Relaxed structures from a DFT study of these cases:
- isopropoxodimethylaluminium adsorbed on a full inhibitor layer of aniline (bound by aniline → C6H6N* + ½ H2; 1.9 per nm²) on bare Ru(0001)
- the reaction AlMe2(OiPr) → AlMe(OiPr)* + Me* (AlMe2(OiPr) = isopropoxodimethylaluminium) at a full inhibitor layer of aniline (bound by aniline → C6H6N* + ½ H2; 1.9 per nm²) on bare Ru(0001)
- isopropoxodimethylaluminium adsorbed on a full inhibitor layer of aniline (bound by aniline → C6H6N* + ½ H2; 1.9 per nm²), less one molecule per cell, on bare Ru(0001)
- the reaction AlMe2(OiPr) → AlMe(OiPr)* + Me* (AlMe2(OiPr) = isopropoxodimethylaluminium) at a full inhibitor layer of aniline (bound by aniline → C6H6N* + ½ H2; 1.9 per nm²), less one molecule per cell, on bare Ru(0001)

They can include metastable forms and reference structures, such as a clean host or a free molecule. Learned potentials proposed many of the starting structures, and made any amorphous part.

A slab (AlC23H31N3ORu100), relaxed in r2SCAN+rVV10 with the first 50 atoms held:
159
Lattice="13.485 0 0 -6.7425 11.6784 0 0 0 25" pbc="T T F"
Ru 0 1.557 6
Ru 2.697 1.557 6
Ru 5.394 1.557 6
Ru 8.091 1.557 6
Ru 10.788 1.557 6
Ru -1.349 3.893 6
Ru 1.348 3.893 6
Ru 4.045 3.893 6
Ru 6.742 3.893 6
Ru 9.439 3.893 6
Ru -2.697 6.229 6
Ru 0 6.229 6
Ru 2.697 6.229 6
Ru 5.394 6.229 6
Ru 8.091 6.229 6
Ru -4.046 8.564 6
Ru -1.349 8.564 6
Ru 1.348 8.564 6
Ru 4.045 8.564 6
Ru 6.742 8.564 6
Ru -5.394 10.9 6
Ru -2.697 10.9 6
Ru 0 10.9 6
Ru 2.697 10.9 6
Ru 5.394 10.9 6
Ru 1.348 0.779 8.126
Ru 4.045 0.779 8.126
Ru 6.742 0.779 8.126
Ru 9.439 0.779 8.126
Ru 12.136 0.779 8.126
Ru 0 3.114 8.126
Ru 2.697 3.114 8.126
Ru 5.394 3.114 8.126
Ru 8.091 3.114 8.126
Ru 10.788 3.114 8.126
Ru -1.349 5.45 8.126
Ru 1.348 5.45 8.126
Ru 4.045 5.45 8.126
Ru 6.742 5.45 8.126
Ru 9.439 5.45 8.126
Ru -2.697 7.786 8.126
Ru 0 7.786 8.126
Ru 2.697 7.786 8.126
Ru 5.394 7.786 8.126
Ru 8.091 7.786 8.126
Ru -4.046 10.121 8.126
Ru -1.349 10.121 8.126
Ru 1.348 10.121 8.126
Ru 4.045 10.121 8.126
Ru 6.742 10.121 8.126
Ru 2.697 1.559 10.239
Ru -1.352 3.889 10.229
Ru 1.351 3.9 10.241
Ru 4.056 3.887 10.248
Ru 5.399 6.225 10.221
Ru -1.349 8.555 10.237
Ru 1.351 8.563 10.248
Ru 4.039 8.569 10.246
Ru 6.748 8.562 10.24
Ru -5.385 10.902 10.248
Ru -2.696 10.911 10.229
Ru 0.003 10.908 10.242
Ru 5.396 1.549 10.269
Ru -0.001 1.553 10.26
Ru 8.109 1.553 10.282
Ru 10.79 1.553 10.282
Ru 6.745 3.879 10.257
Ru 9.435 3.895 10.25
Ru -2.707 6.227 10.261
Ru 0.003 6.213 10.264
Ru 2.699 6.229 10.256
Ru 8.082 6.229 10.276
Ru -4.045 8.562 10.258
Ru 2.704 10.92 10.264
Ru 5.402 10.905 10.255
Ru 12.184 0.738 12.304
Ru 1.367 0.768 12.287
Ru 6.773 0.775 12.338
Ru 0.042 3.084 12.332
Ru 2.714 3.126 12.268
Ru 5.412 3.111 12.298
Ru 8.098 3.108 12.302
Ru 10.785 3.121 12.338
Ru 4.051 5.436 12.312
Ru 6.768 5.414 12.344
Ru -1.359 5.485 12.323
Ru 9.442 5.456 12.298
Ru -2.697 7.776 12.284
Ru 0.021 7.808 12.271
Ru 2.669 7.825 12.292
Ru 5.38 7.836 12.296
Ru 8.093 7.804 12.346
Ru -4.034 10.112 12.342
Ru -1.332 10.084 12.289
Ru 1.381 10.065 12.265
Ru 4.055 10.148 12.282
Ru 6.735 10.16 12.277
Ru 9.454 0.745 12.4
Ru 4.026 0.834 12.39
Ru 1.367 5.479 12.353
C -1 2.523 14.391
C 0.041 4.781 14.445
C 5.536 4.912 14.441
C 4.232 6.987 14.368
C 6.712 7.11 14.422
C 5.433 7.781 14.425
C -2.986 9.627 14.428
C -1.614 10.098 14.431
H 0.518 11.09 14.398
C -1.366 11.515 14.439
C 2.947 0.278 14.462
N 6.698 0.269 14.473
C 4.292 0.778 14.526
C 11.165 3.096 14.472
C 0.175 3.336 14.454
C -2.438 4.517 14.466
C -1.282 5.372 14.478
N 1.183 5.517 14.494
C 4.26 5.557 14.459
C 6.751 5.666 14.477
N 7.862 7.843 14.475
C -4.073 10.539 14.495
H 3.292 7.476 14.628
H 4.18 10.808 14.589
H 12.59 1.469 14.652
H 8.266 3.432 14.725
H 5.587 3.862 14.729
H 0.956 6.488 14.711
H -3.162 8.603 14.749
O 9.35 0.406 14.82
H 2.148 0.944 14.781
H 10.093 4.947 14.768
H 3.382 5.051 14.843
H 8.621 7.232 14.783
H 5.401 8.784 14.836
H 4.496 1.759 14.943
H 10.368 2.485 14.871
H 1.1 2.946 14.867
H 7.634 5.223 14.914
H -1.373 6.372 14.893
H -0.857 9.466 14.888
H -5.029 10.186 14.86
H 2.143 9.437 14.978
C 3.467 11.096 15.393
Al 7.922 1.083 15.723
C 8.076 3.024 15.732
C 2.7 9.856 15.826
H 7.186 3.513 16.133
H 3.39 9.093 16.192
H 11.525 0.904 16.277
H 8.916 3.34 16.362
H 2.005 10.092 16.633
C 4.267 11.665 16.555
H 5.011 10.94 16.897
H 10.349 0.21 17.396
H 0.174 11.042 17.432
C 7.383 0.353 17.478
H 6.621 1.029 17.887
H 8.17 0.298 18.237

A slab (AlC23H31N3ORu100), relaxed in r2SCAN+rVV10 with the first 50 atoms held:
159
Lattice="13.485 0 0 -6.7425 11.6784 0 0 0 25" pbc="T T F"
Ru 0 1.557 6
Ru 2.697 1.557 6
Ru 5.394 1.557 6
Ru 8.091 1.557 6
Ru 10.788 1.557 6
Ru -1.349 3.893 6
Ru 1.348 3.893 6
Ru 4.045 3.893 6
Ru 6.742 3.893 6
Ru 9.439 3.893 6
Ru -2.697 6.229 6
Ru 0 6.229 6
Ru 2.697 6.229 6
Ru 5.394 6.229 6
Ru 8.091 6.229 6
Ru -4.046 8.564 6
Ru -1.349 8.564 6
Ru 1.348 8.564 6
Ru 4.045 8.564 6
Ru 6.742 8.564 6
Ru -5.394 10.9 6
Ru -2.697 10.9 6
Ru 0 10.9 6
Ru 2.697 10.9 6
Ru 5.394 10.9 6
Ru 1.348 0.779 8.126
Ru 4.045 0.779 8.126
Ru 6.742 0.779 8.126
Ru 9.439 0.779 8.126
Ru 12.136 0.779 8.126
Ru 0 3.114 8.126
Ru 2.697 3.114 8.126
Ru 5.394 3.114 8.126
Ru 8.091 3.114 8.126
Ru 10.788 3.114 8.126
Ru -1.349 5.45 8.126
Ru 1.348 5.45 8.126
Ru 4.045 5.45 8.126
Ru 6.742 5.45 8.126
Ru 9.439 5.45 8.126
Ru -2.697 7.786 8.126
Ru 0 7.786 8.126
Ru 2.697 7.786 8.126
Ru 5.394 7.786 8.126
Ru 8.091 7.786 8.126
Ru -4.046 10.121 8.126
Ru -1.349 10.121 8.126
Ru 1.348 10.121 8.126
Ru 4.045 10.121 8.126
Ru 6.742 10.121 8.126
Ru 2.698 1.558 10.239
Ru -1.351 3.891 10.227
Ru 1.351 3.9 10.243
Ru 4.057 3.888 10.248
Ru 5.399 6.224 10.22
Ru -1.347 8.555 10.237
Ru 1.352 8.564 10.249
Ru 4.04 8.569 10.244
Ru 6.75 8.562 10.24
Ru -5.384 10.903 10.247
Ru -2.696 10.912 10.228
Ru 0.005 10.909 10.241
Ru -0.001 1.553 10.26
Ru 5.396 1.55 10.269
Ru 8.11 1.553 10.28
Ru 10.791 1.552 10.281
Ru 6.745 3.879 10.256
Ru 9.435 3.895 10.251
Ru -2.707 6.228 10.261
Ru 0.004 6.213 10.264
Ru 2.699 6.229 10.256
Ru 8.082 6.229 10.275
Ru -4.044 8.563 10.258
Ru 2.704 10.92 10.264
Ru 5.402 10.905 10.255
Ru 12.182 0.735 12.305
Ru 1.367 0.77 12.289
Ru 6.775 0.775 12.337
Ru 0.042 3.085 12.329
Ru 2.714 3.125 12.269
Ru 5.413 3.112 12.299
Ru 8.096 3.108 12.299
Ru 10.784 3.12 12.33
Ru 4.052 5.437 12.313
Ru 6.77 5.414 12.343
Ru -1.359 5.488 12.324
Ru 9.443 5.456 12.299
Ru -2.696 7.779 12.284
Ru 0.025 7.809 12.272
Ru 2.669 7.825 12.294
Ru 5.381 7.835 12.293
Ru 8.094 7.805 12.345
Ru -4.032 10.113 12.344
Ru -1.33 10.085 12.286
Ru 1.383 10.065 12.266
Ru 4.055 10.146 12.278
Ru 6.735 10.159 12.278
Ru 9.455 0.745 12.405
Ru 4.027 0.834 12.389
Ru 1.367 5.475 12.354
C -1.047 2.539 14.394
C 0.035 4.778 14.445
C 5.54 4.913 14.441
C 4.236 6.988 14.375
C 6.717 7.109 14.421
C 5.438 7.78 14.422
C -2.982 9.627 14.43
C -1.609 10.094 14.428
H 0.53 11.09 14.397
C -1.359 11.511 14.436
C 2.955 0.278 14.464
N 6.705 0.266 14.466
C 4.301 0.775 14.525
C 11.13 3.137 14.464
C 0.142 3.331 14.455
C -2.447 4.561 14.456
C -1.277 5.393 14.479
N 1.188 5.496 14.494
C 4.264 5.559 14.461
C 6.755 5.665 14.477
N 7.866 7.843 14.474
C -4.068 10.54 14.497
H 3.299 7.479 14.64
H 12.521 1.485 14.662
H 5.59 3.863 14.729
H 0.977 6.47 14.717
H 4.357 11.094 14.718
O 9.354 0.463 14.833
H 2.158 0.946 14.784
H 8.226 3.433 14.789
H 10.088 5.006 14.753
H 3.385 5.051 14.842
H 8.625 7.234 14.783
H -3.16 8.603 14.751
H 5.408 8.787 14.823
H 4.508 1.756 14.939
H 10.315 2.542 14.852
H 1.057 2.924 14.872
H 7.638 5.221 14.914
H -1.351 6.397 14.886
H -0.851 9.46 14.879
H -5.025 10.188 14.86
H 2.478 9.488 14.966
C 3.566 11.28 15.469
Al 7.903 1.082 15.741
C 8.038 3.025 15.797
C 2.935 9.95 15.85
H 7.154 3.518 16.205
H 3.686 9.266 16.252
H 8.886 3.33 16.421
H 11.329 1.255 16.454
H 2.169 10.092 16.613
C 10.938 0.265 16.687
H 5.018 11.33 17.066
C 7.327 0.271 17.448
H 0.268 10.904 17.375
H 10.204 0.367 17.489
H 6.439 0.832 17.772
H 8.036 0.334 18.277

A slab (AlC23H31N3ORu100), relaxed in r2SCAN+rVV10 with the first 50 atoms held:
159
Lattice="13.485 0 0 -6.7425 11.6784 0 0 0 25" pbc="T T F"
Ru 0 1.557 6
Ru 2.697 1.557 6
Ru 5.394 1.557 6
Ru 8.091 1.557 6
Ru 10.788 1.557 6
Ru -1.349 3.893 6
Ru 1.348 3.893 6
Ru 4.045 3.893 6
Ru 6.742 3.893 6
Ru 9.439 3.893 6
Ru -2.697 6.229 6
Ru 0 6.229 6
Ru 2.697 6.229 6
Ru 5.394 6.229 6
Ru 8.091 6.229 6
Ru -4.046 8.564 6
Ru -1.349 8.564 6
Ru 1.348 8.564 6
Ru 4.045 8.564 6
Ru 6.742 8.564 6
Ru -5.394 10.9 6
Ru -2.697 10.9 6
Ru 0 10.9 6
Ru 2.697 10.9 6
Ru 5.394 10.9 6
Ru 1.348 0.779 8.126
Ru 4.045 0.779 8.126
Ru 6.742 0.779 8.126
Ru 9.439 0.779 8.126
Ru 12.136 0.779 8.126
Ru 0 3.114 8.126
Ru 2.697 3.114 8.126
Ru 5.394 3.114 8.126
Ru 8.091 3.114 8.126
Ru 10.788 3.114 8.126
Ru -1.349 5.45 8.126
Ru 1.348 5.45 8.126
Ru 4.045 5.45 8.126
Ru 6.742 5.45 8.126
Ru 9.439 5.45 8.126
Ru -2.697 7.786 8.126
Ru 0 7.786 8.126
Ru 2.697 7.786 8.126
Ru 5.394 7.786 8.126
Ru 8.091 7.786 8.126
Ru -4.046 10.121 8.126
Ru -1.349 10.121 8.126
Ru 1.348 10.121 8.126
Ru 4.045 10.121 8.126
Ru 6.742 10.121 8.126
Ru 2.681 1.562 10.238
Ru 5.395 1.553 10.25
Ru 10.796 1.552 10.249
Ru -1.345 3.903 10.232
Ru 1.345 3.904 10.247
Ru 4.057 3.891 10.24
Ru 9.452 3.895 10.248
Ru 2.705 6.231 10.238
Ru 5.4 6.228 10.227
Ru -1.348 8.559 10.234
Ru 6.746 8.561 10.249
Ru -2.704 10.901 10.22
Ru -0.008 10.912 10.233
Ru 8.106 1.532 10.262
Ru -0.009 1.556 10.257
Ru 6.75 3.88 10.251
Ru -2.7 6.237 10.259
Ru 0.006 6.225 10.254
Ru 8.088 6.234 10.268
Ru -4.045 8.565 10.264
Ru 1.358 8.567 10.257
Ru 4.047 8.565 10.256
Ru -5.39 10.907 10.262
Ru 2.708 10.903 10.255
Ru 5.395 10.905 10.27
Ru 1.321 0.785 12.308
Ru 4.016 0.83 12.285
Ru 6.729 0.79 12.345
Ru 12.157 0.754 12.292
Ru 0.036 3.115 12.309
Ru 2.701 3.123 12.26
Ru 5.404 3.124 12.288
Ru 8.129 3.082 12.266
Ru 10.817 3.139 12.342
Ru 4.058 5.443 12.33
Ru 6.796 5.374 12.344
Ru 1.389 5.472 12.337
Ru 9.472 5.465 12.28
Ru -2.684 7.806 12.284
Ru 0.043 7.821 12.282
Ru 2.666 7.802 12.304
Ru 5.411 7.768 12.298
Ru -4.069 10.123 12.336
Ru -1.328 10.104 12.32
Ru 1.348 10.124 12.279
Ru 6.734 10.148 12.287
Ru 9.436 0.793 12.367
Ru -1.369 5.538 12.379
Ru 8.098 7.779 12.354
Ru 4.077 10.135 12.376
C 5.225 0.077 14.41
C 3.954 0.76 14.412
C -1.337 2.835 14.445
C -0.013 3.396 14.434
C 5.797 4.494 14.387
C 0.131 4.841 14.44
C -2.342 5.086 14.435
C 6.832 6.766 14.435
C 5.507 7.352 14.41
Al 2.387 9.337 14.418
C -2.718 9.573 14.448
C -4.003 11.662 14.376
N 6.36 0.83 14.453
C 9.219 1.148 14.464
C 10.978 3.65 14.471
C 4.475 5.071 14.472
C 6.963 5.328 14.486
N 1.381 5.367 14.476
C -1.047 5.678 14.507
C 4.354 6.482 14.472
N 7.914 7.602 14.481
C -3.98 10.237 14.494
C -1.48 10.302 14.461
H 1.806 0.492 14.64
H 6.639 10.27 14.643
H 8.496 1.937 14.713
H 5.919 3.438 14.652
H -3.193 5.688 14.749
H 1.329 6.348 14.749
H -2.695 8.521 14.738
O 4.031 9.98 14.656
H 7.126 0.258 14.797
H 3.934 1.76 14.836
H 12.064 1.804 14.767
H 3.648 4.479 14.846
H 8.734 7.069 14.768
H 8.856 0.23 14.935
H 10.158 1.387 14.948
H 0.797 2.838 14.894
H 10.081 3.272 14.938
H 7.894 4.904 14.854
H -0.921 6.693 14.873
H 3.428 6.898 14.853
H 5.404 8.329 14.851
H -4.84 9.686 14.852
H -0.602 9.844 14.902
H 11.483 0.136 15.116
C 4.761 10.814 15.553
C 6.216 10.401 15.651
H 0.633 8.197 15.963
C 1.538 8.792 16.122
H 6.787 11.191 16.146
H 6.364 9.472 16.202
H 2.22 8.19 16.733
H 1.246 9.651 16.735
C 4.112 10.85 16.925
H 3.096 11.242 16.876
H 4.083 9.848 17.358
H 4.693 11.492 17.59

A slab (AlC23H31N3ORu100), relaxed in r2SCAN+rVV10 with the first 50 atoms held:
159
Lattice="13.485 0 0 -6.7425 11.6784 0 0 0 25" pbc="T T F"
Ru 0 1.557 6
Ru 2.697 1.557 6
Ru 5.394 1.557 6
Ru 8.091 1.557 6
Ru 10.788 1.557 6
Ru -1.349 3.893 6
Ru 1.348 3.893 6
Ru 4.045 3.893 6
Ru 6.742 3.893 6
Ru 9.439 3.893 6
Ru -2.697 6.229 6
Ru 0 6.229 6
Ru 2.697 6.229 6
Ru 5.394 6.229 6
Ru 8.091 6.229 6
Ru -4.046 8.564 6
Ru -1.349 8.564 6
Ru 1.348 8.564 6
Ru 4.045 8.564 6
Ru 6.742 8.564 6
Ru -5.394 10.9 6
Ru -2.697 10.9 6
Ru 0 10.9 6
Ru 2.697 10.9 6
Ru 5.394 10.9 6
Ru 1.348 0.779 8.126
Ru 4.045 0.779 8.126
Ru 6.742 0.779 8.126
Ru 9.439 0.779 8.126
Ru 12.136 0.779 8.126
Ru 0 3.114 8.126
Ru 2.697 3.114 8.126
Ru 5.394 3.114 8.126
Ru 8.091 3.114 8.126
Ru 10.788 3.114 8.126
Ru -1.349 5.45 8.126
Ru 1.348 5.45 8.126
Ru 4.045 5.45 8.126
Ru 6.742 5.45 8.126
Ru 9.439 5.45 8.126
Ru -2.697 7.786 8.126
Ru 0 7.786 8.126
Ru 2.697 7.786 8.126
Ru 5.394 7.786 8.126
Ru 8.091 7.786 8.126
Ru -4.046 10.121 8.126
Ru -1.349 10.121 8.126
Ru 1.348 10.121 8.126
Ru 4.045 10.121 8.126
Ru 6.742 10.121 8.126
Ru 2.681 1.563 10.238
Ru 10.796 1.551 10.248
Ru -1.345 3.903 10.229
Ru 1.345 3.904 10.245
Ru 4.057 3.892 10.241
Ru 6.75 3.882 10.25
Ru 9.45 3.897 10.248
Ru 2.703 6.231 10.238
Ru 5.4 6.228 10.227
Ru -1.348 8.559 10.236
Ru -2.702 10.901 10.22
Ru -0.007 10.912 10.234
Ru 8.104 1.535 10.258
Ru -0.008 1.554 10.255
Ru 5.395 1.553 10.25
Ru -2.699 6.236 10.262
Ru 0.004 6.223 10.259
Ru 8.089 6.233 10.269
Ru -4.043 8.563 10.264
Ru 1.358 8.566 10.26
Ru 4.047 8.567 10.26
Ru 6.748 8.562 10.252
Ru -5.39 10.905 10.26
Ru 2.709 10.902 10.259
Ru 5.396 10.903 10.273
Ru 1.332 0.784 12.303
Ru 4.017 0.836 12.289
Ru 6.734 0.793 12.345
Ru 12.158 0.759 12.291
Ru 0.037 3.105 12.308
Ru 2.702 3.127 12.259
Ru 5.406 3.125 12.286
Ru 8.127 3.088 12.262
Ru 10.808 3.13 12.331
Ru 4.059 5.444 12.332
Ru 6.797 5.375 12.349
Ru 1.386 5.47 12.341
Ru 9.47 5.465 12.284
Ru -2.682 7.801 12.288
Ru 0.037 7.819 12.286
Ru 2.667 7.798 12.303
Ru 5.411 7.772 12.299
Ru -4.063 10.121 12.331
Ru -1.328 10.108 12.32
Ru 1.347 10.12 12.278
Ru 6.736 10.147 12.289
Ru 9.431 0.783 12.358
Ru -1.367 5.526 12.378
Ru 8.102 7.779 12.355
Ru 4.071 10.137 12.385
C 2.742 0.049 14.371
C 5.23 0.101 14.411
C 3.969 0.804 14.417
C -1.289 2.749 14.423
C 0.018 3.351 14.435
C 5.801 4.514 14.389
C 0.125 4.799 14.443
C -2.352 4.977 14.438
C 6.839 6.784 14.437
C 5.515 7.371 14.41
Al 2.354 9.287 14.427
C -2.754 9.616 14.446
N 6.378 0.838 14.455
C 9.278 1.023 14.473
C 11.004 3.54 14.465
C 4.479 5.092 14.473
C 6.969 5.347 14.491
N 1.363 5.355 14.48
C -1.075 5.607 14.512
C 4.359 6.504 14.472
N 7.917 7.625 14.485
C -4.004 10.3 14.486
C -1.501 10.326 14.457
H 1.818 0.573 14.639
H 6.314 11.109 14.599
H 12.13 1.708 14.732
H 5.923 3.458 14.655
H 10.264 5.556 14.747
H -2.746 8.565 14.741
H 7.137 0.256 14.797
H 3.965 1.807 14.833
H 8.612 1.841 14.771
H 1.289 6.333 14.757
H 8.74 7.099 14.776
H 5.415 8.351 14.845
H -4.877 9.771 14.846
O 3.966 9.954 14.751
H 8.897 0.112 14.945
H 10.261 1.196 14.898
H 0.844 2.812 14.889
H 10.123 3.134 14.94
H 3.653 4.503 14.853
H 7.898 4.921 14.863
H -0.979 6.619 14.894
H 3.434 6.918 14.856
H -0.637 9.855 14.91
H 6.637 9.676 15.604
C 6.142 10.65 15.587
H 0.443 8.21 15.809
C 4.654 10.541 15.863
H 4.255 11.55 16.011
C 1.388 8.702 16.059
H 6.618 11.286 16.339
H 1.975 7.993 16.653
H 1.141 9.538 16.723
H 4.711 8.702 17.002
C 4.403 9.743 17.135
H 3.353 9.763 17.421
H 4.987 10.169 17.953

A slab (AlC23H31N3ORu100), relaxed in r2SCAN+rVV10 with the first 50 atoms held:
159
Lattice="13.485 0 0 -6.7425 11.6784 0 0 0 25" pbc="T T F"
Ru 0 1.557 6
Ru 2.697 1.557 6
Ru 5.394 1.557 6
Ru 8.091 1.557 6
Ru 10.788 1.557 6
Ru -1.349 3.893 6
Ru 1.348 3.893 6
Ru 4.045 3.893 6
Ru 6.742 3.893 6
Ru 9.439 3.893 6
Ru -2.697 6.229 6
Ru 0 6.229 6
Ru 2.697 6.229 6
Ru 5.394 6.229 6
Ru 8.091 6.229 6
Ru -4.046 8.564 6
Ru -1.349 8.564 6
Ru 1.348 8.564 6
Ru 4.045 8.564 6
Ru 6.742 8.564 6
Ru -5.394 10.9 6
Ru -2.697 10.9 6
Ru 0 10.9 6
Ru 2.697 10.9 6
Ru 5.394 10.9 6
Ru 1.348 0.779 8.126
Ru 4.045 0.779 8.126
Ru 6.742 0.779 8.126
Ru 9.439 0.779 8.126
Ru 12.136 0.779 8.126
Ru 0 3.114 8.126
Ru 2.697 3.114 8.126
Ru 5.394 3.114 8.126
Ru 8.091 3.114 8.126
Ru 10.788 3.114 8.126
Ru -1.349 5.45 8.126
Ru 1.348 5.45 8.126
Ru 4.045 5.45 8.126
Ru 6.742 5.45 8.126
Ru 9.439 5.45 8.126
Ru -2.697 7.786 8.126
Ru 0 7.786 8.126
Ru 2.697 7.786 8.126
Ru 5.394 7.786 8.126
Ru 8.091 7.786 8.126
Ru -4.046 10.121 8.126
Ru -1.349 10.121 8.126
Ru 1.348 10.121 8.126
Ru 4.045 10.121 8.126
Ru 6.742 10.121 8.126
Ru 2.698 1.559 10.244
Ru -1.35 3.892 10.225
Ru 1.348 3.9 10.25
Ru 5.395 6.227 10.221
Ru -1.344 8.556 10.24
Ru 4.043 8.566 10.248
Ru 6.748 8.562 10.246
Ru -2.696 10.911 10.228
Ru 0.003 10.91 10.25
Ru 5.397 1.548 10.272
Ru -0.003 1.552 10.259
Ru 8.102 1.555 10.263
Ru 10.801 1.552 10.261
Ru 4.056 3.889 10.25
Ru 6.746 3.876 10.252
Ru 9.441 3.894 10.254
Ru -2.705 6.231 10.26
Ru 0.007 6.216 10.265
Ru 2.699 6.229 10.261
Ru 8.085 6.233 10.269
Ru -4.044 8.564 10.259
Ru 1.353 8.564 10.254
Ru -5.386 10.903 10.255
Ru 2.703 10.907 10.256
Ru 5.401 10.901 10.257
Ru 12.159 0.722 12.309
Ru 1.352 0.78 12.294
Ru 9.455 0.755 12.314
Ru 0.03 3.094 12.309
Ru 2.707 3.118 12.272
Ru 5.415 3.111 12.305
Ru 8.102 3.096 12.285
Ru 10.777 3.104 12.338
Ru 4.052 5.435 12.319
Ru 6.773 5.409 12.315
Ru -1.367 5.5 12.337
Ru 9.447 5.455 12.297
Ru -2.689 7.791 12.285
Ru 0.036 7.806 12.277
Ru 2.667 7.833 12.305
Ru 5.389 7.825 12.31
Ru 8.103 7.791 12.349
Ru -4.041 10.12 12.333
Ru -1.318 10.09 12.297
Ru 1.394 10.081 12.275
Ru 4.042 10.149 12.29
Ru 6.726 10.16 12.284
Ru 4.028 0.829 12.379
Ru 6.788 0.789 12.361
Ru 1.366 5.458 12.357
C -1.331 2.603 14.434
C -0.056 3.273 14.441
C -0.015 4.725 14.44
C -2.503 4.762 14.417
C 5.523 4.835 14.405
C 6.771 5.538 14.45
C 4.291 6.958 14.416
C 6.78 6.987 14.429
C 5.52 7.703 14.446
C -2.857 9.587 14.417
C -1.513 10.122 14.44
C -1.328 11.55 14.445
C 2.962 0.189 14.458
N 6.702 0.392 14.526
C 4.279 0.756 14.52
C 10.924 3.328 14.486
N 1.199 5.34 14.488
C -1.257 5.469 14.484
C 4.271 5.526 14.469
N 7.939 7.706 14.481
C -3.993 10.442 14.49
H 0.598 11.266 14.492
H 9.685 0.733 14.609
H 12.13 1.552 14.724
H 5.566 3.785 14.702
H 10.078 5.303 14.701
H 3.379 7.489 14.694
H -2.989 8.548 14.718
H 2.127 0.819 14.76
H 1.079 6.315 14.766
H 8.699 7.085 14.761
H 4.432 1.742 14.946
H 0.798 2.776 14.889
H 10.038 2.872 14.914
H 3.384 5.033 14.852
H 7.622 5.002 14.855
H -1.231 6.477 14.889
H 5.525 8.704 14.864
H -0.724 9.521 14.882
H -4.925 10.039 14.866
C 9.397 0.488 15.658
H 2.697 11.071 15.716
Al 7.589 1.209 16.084
O 7.517 2.964 16.093
H 10.217 0.868 16.278
H 8.591 5.408 16.713
H 6.071 5.095 17.038
H 9.694 4.082 17.132
C 7.599 3.595 17.367
C 8.761 4.578 17.406
H -0.23 10.966 17.433
C 6.639 0.364 17.598
H 5.634 0.777 17.744
H 5.461 3.55 17.653
C 6.28 4.268 17.72
H 7.794 2.836 18.144
H 8.877 5.003 18.405
H 7.159 0.467 18.556
H 6.306 4.664 18.738
